Relaxed surfaces of Zn2TiO4 (P4322)

Miller indices refer to the conventional cell with roughly a = 6.0 Å, c = 8.4 Å. A slab's termination, or an adsorbate's site, needn't be the most stable one. Unless it was free, the lattice is the bulk crystal's, which may come from another functional.

A (001) slab (64 O, 16 Ti and 32 Zn atoms), relaxed in r2SCAN:
112
Lattice="8.4854 0 0 0 8.4854 0 0 0 31.4581" pbc="T T F"
O 2.817 5.014 7.853
Zn 3.955 6.363 8.047
O 3.407 1.158 8.204
O 7.612 5.468 8.245
O 7.073 0.795 8.347
Zn 3.203 3.125 8.356
O 5.273 3.059 8.418
O 1.178 7.208 8.381
Zn 7.603 7.449 8.4
Ti 0.949 5.373 8.548
O 5.191 7.549 8.534
Ti 5.275 1.242 8.581
O 1.046 3.393 8.595
Zn 2.208 0.088 9.292
Zn 6.452 4.289 9.31
O 5.292 0.944 10.43
Zn 7.47 1.028 10.382
Ti 1.071 3.056 10.375
O 1.12 5.236 10.4
O 5.181 5.459 10.398
O 1.018 1.18 10.459
O 3.005 3.218 10.491
Ti 5.375 7.343 10.512
O 7.241 7.435 10.511
O 7.553 3.206 10.596
O 3.282 7.403 10.625
Zn 3.17 5.174 10.699
Zn 4.22 2.145 11.588
Zn 8.478 6.359 11.595
O 0.911 3.176 12.438
O 5.173 7.398 12.438
O 7.444 1.229 12.534
Zn 1.017 1.063 12.58
Ti 7.4 3.13 12.557
O 5.469 3.258 12.589
Zn 5.276 5.285 12.623
Ti 3.106 7.421 12.55
O 1.214 7.488 12.608
O 3.179 0.926 12.724
O 7.403 5.184 12.725
O 3.224 5.486 12.666
Zn 6.346 0.007 13.619
Zn 2.072 4.211 13.641
O 7.422 3.313 14.526
O 3.175 7.572 14.544
O 1.22 1.032 14.676
Ti 3.12 1.095 14.705
O 3.229 3.009 14.681
Zn 5.28 3.201 14.675
O 5.468 5.264 14.713
Ti 7.359 5.347 14.694
O 7.461 7.255 14.673
Zn 1.026 7.463 14.694
O 5.177 1.058 14.815
O 0.925 5.302 14.823
Zn 0.006 2.17 15.731
Zn 4.237 6.412 15.727
O 3.317 1.059 16.635
O 7.551 5.301 16.643
O 7.26 1.021 16.746
Ti 5.369 1.105 16.764
O 5.267 3.013 16.785
Zn 3.217 3.22 16.764
Ti 1.122 5.337 16.753
O 3.023 5.275 16.782
O 1.014 7.251 16.777
Zn 7.448 7.444 16.783
O 1.068 3.329 16.914
O 5.306 7.556 16.932
Zn 6.382 4.25 17.839
Zn 2.171 8.454 17.817
O 5.325 0.942 18.733
O 1.064 5.168 18.734
Zn 7.452 1.042 18.835
O 1.019 1.243 18.792
Ti 1.137 3.178 18.908
O 3.028 3.245 18.851
Zn 3.226 5.305 18.878
O 5.284 5.472 18.924
Ti 5.328 7.373 18.901
O 7.259 7.501 18.87
O 7.555 3.155 19.02
O 3.331 7.419 19.02
Zn 4.25 2.117 19.863
Zn 0.023 6.387 19.87
Zn 1.072 0.931 20.759
O 0.96 3.16 20.834
Ti 7.353 3.1 20.946
O 5.487 3.193 20.947
O 5.175 7.448 20.862
O 7.436 5.186 21.029
O 3.225 5.422 21
O 1.238 7.461 20.967
O 3.123 0.993 21.059
O 7.547 1.216 21.06
Zn 5.258 5.27 21.076
Ti 3.172 7.299 21.083
Zn 6.276 0.047 22.148
Zn 2.034 4.33 22.166
Ti 3.294 1.13 22.911
O 7.537 3.306 22.924
Ti 7.453 5.484 22.877
O 3.196 7.635 22.863
O 7.455 7.302 23.04
O 3.065 2.965 23.077
Zn 5.125 3.206 23.058
O 5.655 5.037 23.111
Zn 1.04 7.368 23.102
O 5.117 1.226 23.213
O 0.835 5.4 23.254
Zn 0.288 2.12 23.411
O 1.425 0.772 23.605

A (001) slab (32 O, 8 Ti and 16 Zn atoms), relaxed in r2SCAN with the first 28 atoms held:
56
Lattice="6 0 0 0 6 0 0 0 30.5515" pbc="T T F"
Zn 1.519 4.481 11.54
O 4.41 2.907 12.446
O 1.588 0.147 12.584
O 4.412 0.147 12.589
Ti 3 1.426 12.587
Zn 0 1.459 12.587
O 1.591 2.907 12.728
Zn 4.481 4.481 13.634
O 2.907 1.591 14.541
Zn 1.459 0 14.682
O 0.147 1.588 14.684
Ti 1.426 3 14.682
O 0.147 4.412 14.679
O 2.907 4.41 14.822
Zn 4.481 1.519 15.729
O 1.591 3.093 16.636
Zn 0 4.541 16.776
Ti 3 4.574 16.776
O 1.588 5.853 16.779
O 4.412 5.853 16.774
O 4.41 3.093 16.917
Zn 1.519 1.519 17.824
O 3.093 4.41 18.73
Zn 4.541 0 18.871
O 5.853 1.588 18.869
Ti 4.574 3 18.871
O 5.853 4.412 18.874
O 3.093 1.591 19.012
O 4.475 5.515 7.878
Zn 4.403 1.3 7.992
O 1.602 3.149 8.176
O 1.678 5.852 8.318
O 4.407 3.041 8.436
Zn 0.091 4.46 8.369
Ti 2.87 4.467 8.486
Zn 1.532 1.527 9.325
O 5.831 1.492 10.346
O 3.119 4.447 10.333
O 5.883 4.375 10.421
O 3.116 1.564 10.534
Ti 4.58 2.929 10.525
Zn 4.597 5.889 10.643
Zn 1.507 4.543 19.916
O 4.416 2.923 20.813
O 1.593 0.181 20.908
O 4.426 0.111 20.959
Ti 3.055 1.407 21.041
O 1.552 2.937 21.005
Zn 5.975 1.417 21.078
Zn 4.41 4.491 22.185
Ti 1.425 3.113 22.843
O 2.847 1.623 22.861
O 0.149 4.452 23.02
Zn 1.512 5.978 23.049
O 0.37 1.565 23.116
O 2.756 4.455 23.186

A (110) slab (48 O, 12 Ti and 24 Zn atoms), relaxed in r2SCAN:
84
Lattice="8.379 0 0 0 8.4854 0 0 0 27.428" pbc="T T F"
O 6.065 7.673 8.001
Zn 7.292 6.408 8.074
O 8.144 1.069 8.29
O 2.271 7.352 8.3
O 6.312 3.007 8.35
Zn 8.349 3.068 8.438
O 4.253 5.561 8.365
O 4.388 0.845 8.498
O 0.095 5.146 8.503
Zn 2.229 5.342 8.456
Ti 6.282 1.19 8.581
O 2 3.35 8.577
Ti 4.089 7.425 8.583
Zn 1.043 0.022 9.294
Zn 5.221 4.242 9.383
Ti 2.142 3.105 10.344
O 6.287 1.004 10.44
O 4.257 7.448 10.449
Zn 4.156 1.063 10.528
O 2.073 1.218 10.532
O 8.319 7.227 10.457
O 4.054 3.204 10.64
O 0.135 3.319 10.566
O 1.957 5.199 10.582
Ti 0.059 5.272 10.597
O 6.431 5.306 10.648
Zn 6.276 7.481 10.692
Zn 7.344 2.16 11.633
Zn 3.136 6.349 11.646
O 2.244 3.165 12.533
O 8.259 5.311 12.526
Zn 2.071 1.05 12.588
O 4.197 1.226 12.6
Zn 0.021 7.464 12.567
Ti 4.144 3.118 12.692
O 6.144 3.321 12.662
O 4.332 5.175 12.657
Ti 6.234 5.309 12.677
O 6.319 7.241 12.674
O 8.378 1.005 12.825
O 2.08 7.492 12.819
Zn 5.258 0.022 13.737
Zn 1.069 4.221 13.691
O 4.189 3.237 14.603
O 6.27 5.236 14.609
Ti 8.334 1.125 14.736
O 1.955 0.922 14.766
O 0.008 3.017 14.828
Zn 6.26 3.193 14.84
O 2.129 5.487 14.754
Ti 2.044 7.419 14.751
O 0.143 7.553 14.771
O 6.433 1.078 14.895
Zn 4.21 5.264 14.861
O 4.069 7.417 14.902
Zn 3.155 2.082 15.795
Zn 7.326 6.379 15.783
Zn 2.086 5.247 16.736
O 8.244 1.039 16.788
O 2.241 7.422 16.78
Ti 4.248 7.456 16.831
O 6.147 7.529 16.846
O 4.325 0.924 16.862
O 6.262 3.025 16.896
Zn 8.346 3.179 16.9
O 2.097 3.238 16.988
O 0.067 5.28 16.979
O 4.129 5.501 16.971
Ti 6.332 1.138 17.084
Zn 1.031 0.001 18.045
Zn 5.233 4.22 18.134
Ti 2.092 3.052 18.847
Ti 8.279 5.303 18.845
O 6.189 0.893 18.851
O 0.199 3.398 18.93
O 4.284 7.582 18.925
Zn 4.16 1.175 18.99
Zn 6.418 7.386 18.972
O 2.123 1.236 19.078
O 3.955 3.174 19.138
O 6.461 5.376 19.128
O 0.063 7.167 19.063
O 1.875 5.055 19.427
Zn 3.102 6.32 19.354

A (100) slab (64 O, 16 Ti and 32 Zn atoms), relaxed in r2SCAN with the first 44 atoms held:
112
Lattice="8.379 0 0 0 12.0001 0 0 0 26.7001" pbc="T T F"
O 4.187 0.147 11.909
O 4.33 2.907 11.907
O 8.238 3.093 11.907
O 0.002 5.853 11.909
O 4.187 6.147 11.909
O 4.33 8.907 11.907
O 8.238 9.093 11.907
O 0.002 11.853 11.909
Zn 6.284 0 12.038
Zn 1.047 1.519 11.978
Zn 3.142 4.481 11.978
Zn 6.284 6 12.038
Zn 1.047 7.519 11.978
Zn 3.142 10.481 11.978
Ti 6.284 3 12.071
Ti 6.284 9 12.071
O 6.287 1.588 13.35
O 6.282 4.412 13.35
O 6.287 7.588 13.35
O 6.282 10.412 13.35
Zn 4.19 1.459 13.497
Zn 0 4.541 13.497
Zn 4.19 7.459 13.497
Zn 0 10.541 13.497
O 2.092 1.588 13.644
O 2.097 4.412 13.644
O 2.092 7.588 13.644
O 2.097 10.412 13.644
Ti 2.095 3 14.923
Ti 2.095 9 14.923
Zn 2.095 0 14.956
Zn 7.332 1.519 15.016
Zn 5.237 4.481 15.016
Zn 2.095 6 14.956
Zn 7.332 7.519 15.016
Zn 5.237 10.481 15.016
O 4.192 0.147 15.085
O 4.049 2.907 15.088
O 0.141 3.093 15.088
O 8.377 5.853 15.085
O 4.192 6.147 15.085
O 4.049 8.907 15.088
O 0.141 9.093 15.088
O 8.377 11.853 15.085
O 2.167 4.274 7.535
O 2.022 7.727 7.535
O 2.539 1.581 7.607
O 6.324 2.499 7.593
O 6.244 9.501 7.593
O 1.651 10.419 7.607
Zn 4.534 1.842 7.699
Zn 8.035 10.158 7.699
Zn 2.095 6 7.981
Zn 7.31 4.017 8.052
Zn 5.259 7.983 8.052
Zn 2.095 0 8.706
Ti 2.114 2.971 8.725
Ti 2.076 9.029 8.725
O 8.142 5.58 8.845
O 4.426 6.42 8.845
O 4.408 0.257 9.005
O 8.16 11.744 9.005
Zn 7.248 1.439 9.051
Zn 5.32 10.561 9.051
O 0.209 2.957 9.161
O 3.981 9.043 9.161
O 4.029 3.054 9.265
O 0.161 8.946 9.265
Zn 4.915 4.697 9.473
Zn 7.654 7.304 9.473
O 2.24 1.483 10.377
O 1.963 4.436 10.413
O 2.227 7.564 10.413
O 1.95 10.517 10.377
Ti 4.117 1.417 10.518
Ti 0.169 4.482 10.539
Ti 4.02 7.518 10.539
Ti 0.073 10.583 10.518
O 6.427 4.409 10.606
O 6.142 7.591 10.606
O 6.152 1.6 10.657
O 6.417 10.4 10.657
O 2.238 1.557 16.434
O 1.945 4.407 16.429
O 2.244 7.593 16.429
O 1.951 10.443 16.434
Ti 4.177 1.431 16.603
O 6.149 1.626 16.623
O 6.396 4.511 16.579
Ti 0.009 4.666 16.647
Ti 4.18 7.334 16.647
O 6.172 7.489 16.579
O 6.419 10.374 16.623
Ti 0.013 10.569 16.603
Zn 0.683 1.545 17.501
Zn 3.507 10.455 17.501
Zn 6.284 0 17.745
Zn 3.383 4.498 17.654
Zn 0.806 7.502 17.654
O 4.351 0.083 17.933
O 4.296 2.875 17.855
O 8.129 3.109 17.868
Ti 6.214 3.302 17.919
Ti 6.355 8.699 17.919
O 4.44 8.891 17.868
O 8.272 9.125 17.855
O 8.217 11.917 17.933
O 0.015 5.862 17.988
O 4.175 6.138 17.988
Zn 6.284 6 19.116
O 6.093 4.221 19.412
O 6.476 7.779 19.412

A (103) slab (80 O, 20 Ti and 40 Zn atoms), relaxed in r2SCAN with the first 47 atoms held:
140
Lattice="6 0 0 0 19.8548 0 0 0 27.3596" pbc="T T F"
O 2.907 16.569 11.402
Zn 4.541 5.304 11.87
Ti 1.426 15.232 11.87
O 2.907 13.894 12.337
O 3.093 3.803 12.413
O 4.41 8.764 12.414
O 5.853 3.866 12.542
O 0.147 13.952 12.468
O 1.588 18.703 12.567
O 4.412 18.701 12.563
O 1.591 8.883 12.669
Zn 1.519 0.8 12.811
Zn 4.481 10.693 12.827
Ti 4.574 2.584 13.136
Zn 1.459 12.512 13.136
Zn 0 17.512 13.118
Ti 3 17.542 13.105
Zn 0 7.511 13.153
Ti 3 7.481 13.167
Zn 4.481 14.331 13.444
Zn 1.519 4.369 13.46
O 1.591 16.14 13.602
O 5.853 1.303 13.729
O 1.588 6.32 13.704
O 4.412 6.323 13.709
O 0.147 11.071 13.804
O 3.093 1.366 13.858
O 2.907 11.129 13.935
O 4.41 16.259 13.857
Ti 1.426 9.792 14.402
Zn 4.541 19.719 14.402
O 4.41 3.325 14.946
O 2.907 8.455 14.869
O 3.093 18.218 14.945
O 0.147 8.513 15
O 1.588 13.263 15.099
O 4.412 13.261 15.095
O 5.853 18.281 15.074
O 1.591 3.444 15.202
Zn 1.519 15.215 15.343
Zn 4.481 5.253 15.359
Ti 3 12.103 15.637
Ti 3 2.042 15.699
Zn 0 2.071 15.685
Zn 1.459 7.072 15.668
Zn 0 12.073 15.651
Ti 4.574 17 15.668
O 0.027 4.611 7.225
O 1.672 9.74 7.449
O 5.779 14.632 7.393
O 4.395 19.56 7.402
O 4.52 9.455 7.557
O 1.6 19.681 7.71
Zn 4.342 1.51 8.032
Zn 1.276 3.593 8.049
Zn 0.124 8.47 8.045
Zn 1.648 11.482 8.039
Zn 5.925 18.437 8.118
Ti 2.965 8.619 8.186
Ti 3.101 18.523 8.25
Ti 4.799 13.496 8.282
Zn 4.99 5.406 8.478
O 1.632 7.281 8.464
O 3.12 12.559 8.519
O 1.525 17.241 8.513
Zn 1.029 15.453 8.582
O 4.365 17.189 8.626
O 2.736 2.313 8.666
O 5.935 12.113 8.669
O 0.015 2.037 8.761
O 4.397 7.193 8.851
Ti 1.347 0.844 9.247
Zn 4.665 10.623 9.257
O 3.119 9.339 9.892
O 4.537 14.249 9.935
O 2.959 19.369 9.875
O 1.555 4.33 10.031
O 4.394 4.303 10.036
O 5.904 9.282 10.038
O 0.143 19.394 9.979
Zn 1.605 6.292 10.141
O 1.616 14.343 10.09
Zn 4.455 16.259 10.297
Zn 5.995 3.101 10.629
Ti 2.958 3.198 10.605
Ti 4.642 7.942 10.629
Ti 2.986 12.979 10.641
Zn 1.454 18.003 10.619
Zn 5.994 12.88 10.764
O 1.616 1.742 11.02
Zn 1.533 9.754 10.981
O 1.634 11.761 11.043
Zn 4.538 19.827 11.016
O 4.376 11.759 11.059
O 5.916 6.723 11.17
O 0.176 16.487 11.205
O 4.388 1.88 11.26
O 3.114 6.826 11.296
Zn 1.515 18.796 15.937
Zn 4.473 8.77 16.004
O 1.581 10.704 16.107
O 1.602 0.863 16.185
O 4.444 0.874 16.205
O 5.854 15.681 16.181
O 0.137 5.567 16.284
O 4.415 10.77 16.315
O 2.89 5.672 16.369
O 3.117 15.788 16.353
Ti 1.57 4.48 16.975
Zn 4.478 14.309 17.019
O 2.953 3.004 17.394
O 3.089 12.782 17.439
O 4.464 17.772 17.447
O 0.229 2.978 17.565
O 1.499 7.792 17.626
O 4.392 7.848 17.637
O 5.766 12.801 17.634
O 1.548 17.859 17.645
Zn 4.639 19.7 17.921
Zn 1.465 9.684 17.994
Zn 4.592 3.751 18.122
Zn 5.928 6.603 18.093
Ti 4.505 11.324 18.095
Zn 1.442 13.502 18.12
Zn 0.094 16.423 18.09
Zn 1.432 1.59 18.181
Ti 3.052 16.436 18.428
O 1.6 5.319 18.624
Ti 3.009 6.645 18.556
O 1.61 15.278 18.66
O 4.51 15.427 18.735
O 2.955 0.401 18.789
O 4.475 5.457 18.818
O 5.745 10.204 18.845
O 3.051 10.507 18.823
O 0.225 0.09 19.016
Ti 1.788 18.952 19.13
Zn 4.263 8.963 19.342
O 2.692 17.555 19.887
O 3.138 7.623 20.01
